Relaxed structures: BaB2SnO6

In BaB2SnO6, one Sn atom in 4 was replaced by V, Nb or Pb. All runs used one cell of 40 atoms, in which the atoms and the lattice relaxed.

V substituting for Sn in BaB2SnO6 (R-3), 1 in 4, spin-polarized, relaxed in r2SCAN (VASP):
{"group": "R-3", "cell": {"a": 10.083, "c": 17.291}, "sites": [["B", "6c", 0, 0, 0.2675], ["B", "18f", 0.0039, 0.501, 0.7313], ["Ba", "3b", 0, 0, 0.5], ["Ba", "9d", 0, 0.5, 0.5], ["O", "18f", 0.0155, 0.7191, 0.5957], ["O", "18f", 0.0179, 0.2245, 0.5963], ["O", "18f", 0.0339, 0.1498, 0.2638], ["O", "18f", 0.0555, 0.8783, 0.0651], ["Sn", "9e", 0, 0.5, 0], ["V", "3a", 0, 0, 0]]}

V substituting for Sn in BaB2SnO6 (R-3), 1 in 4, spin-polarized, relaxed in PBEsol (VASP):
{"group": "R-3", "cell": {"a": 10.049, "c": 17.279}, "sites": [["B", "6c", 0, 0, 0.268], ["B", "18f", 0.0041, 0.5011, 0.7311], ["Ba", "3b", 0, 0, 0.5], ["Ba", "9d", 0, 0.5, 0.5], ["O", "18f", 0.0155, 0.7154, 0.5954], ["O", "18f", 0.0183, 0.2214, 0.596], ["O", "18f", 0.029, 0.1491, 0.2641], ["O", "18f", 0.0526, 0.8758, 0.0647], ["Sn", "9e", 0, 0.5, 0], ["V", "3a", 0, 0, 0]]}

Nb substituting for Sn in BaB2SnO6 (R-3), 1 in 4, spin-polarized, relaxed in r2SCAN (VASP):
{"group": "R-3", "cell": {"a": 10.174, "c": 17.272}, "sites": [["B", "6c", 0, 0, 0.2679], ["B", "18f", 0.0034, 0.5032, 0.2668], ["Ba", "3b", 0, 0, 0.5], ["Ba", "9d", 0, 0.5, 0.5], ["Nb", "3a", 0, 0, 0], ["O", "18f", 0.0131, 0.7214, 0.5942], ["O", "18f", 0.0163, 0.2191, 0.5972], ["O", "18f", 0.0337, 0.149, 0.264], ["O", "18f", 0.0608, 0.8747, 0.0681], ["Sn", "9e", 0, 0.5, 0]]}

Nb substituting for Sn in BaB2SnO6 (R-3), 1 in 4, spin-polarized, relaxed in PBEsol (VASP):
{"group": "R-3", "cell": {"a": 10.14, "c": 17.258}, "sites": [["B", "6c", 0, 0, 0.2681], ["B", "18f", 0.0028, 0.503, 0.2667], ["Ba", "3b", 0, 0, 0.5], ["Ba", "9d", 0, 0.5, 0.5], ["Nb", "3a", 0, 0, 0], ["O", "18f", 0.0133, 0.718, 0.5937], ["O", "18f", 0.0166, 0.2168, 0.5964], ["O", "18f", 0.0293, 0.1485, 0.2641], ["O", "18f", 0.0579, 0.8729, 0.0675], ["Sn", "9e", 0, 0.5, 0]]}

Pb substituting for Sn in BaB2SnO6 (R-3), 1 in 4, relaxed in r2SCAN (VASP):
{"group": "R-3", "cell": {"a": 10.126, "c": 17.757}, "sites": [["B", "6c", 0, 0, 0.2688], ["B", "18f", 0.0042, 0.5021, 0.2677], ["Ba", "3b", 0, 0, 0.5], ["Ba", "9d", 0, 0.5, 0.5], ["O", "18f", 0.0158, 0.2116, 0.5987], ["O", "18f", 0.0167, 0.7162, 0.5988], ["O", "18f", 0.0333, 0.1498, 0.2648], ["O", "18f", 0.0501, 0.8604, 0.0728], ["Pb", "3a", 0, 0, 0], ["Sn", "9e", 0, 0.5, 0]]}

Pb substituting for Sn in BaB2SnO6 (R-3), 1 in 4, relaxed in PBEsol (VASP):
{"group": "R-3", "cell": {"a": 10.097, "c": 17.729}, "sites": [["B", "6c", 0, 0, 0.269], ["B", "18f", 0.0043, 0.5022, 0.2679], ["Ba", "3b", 0, 0, 0.5], ["Ba", "9d", 0, 0.5, 0.5], ["O", "18f", 0.0162, 0.2082, 0.5986], ["O", "18f", 0.017, 0.713, 0.5985], ["O", "18f", 0.0296, 0.1494, 0.2646], ["O", "18f", 0.047, 0.8567, 0.0728], ["Pb", "3a", 0, 0, 0], ["Sn", "9e", 0, 0.5, 0]]}
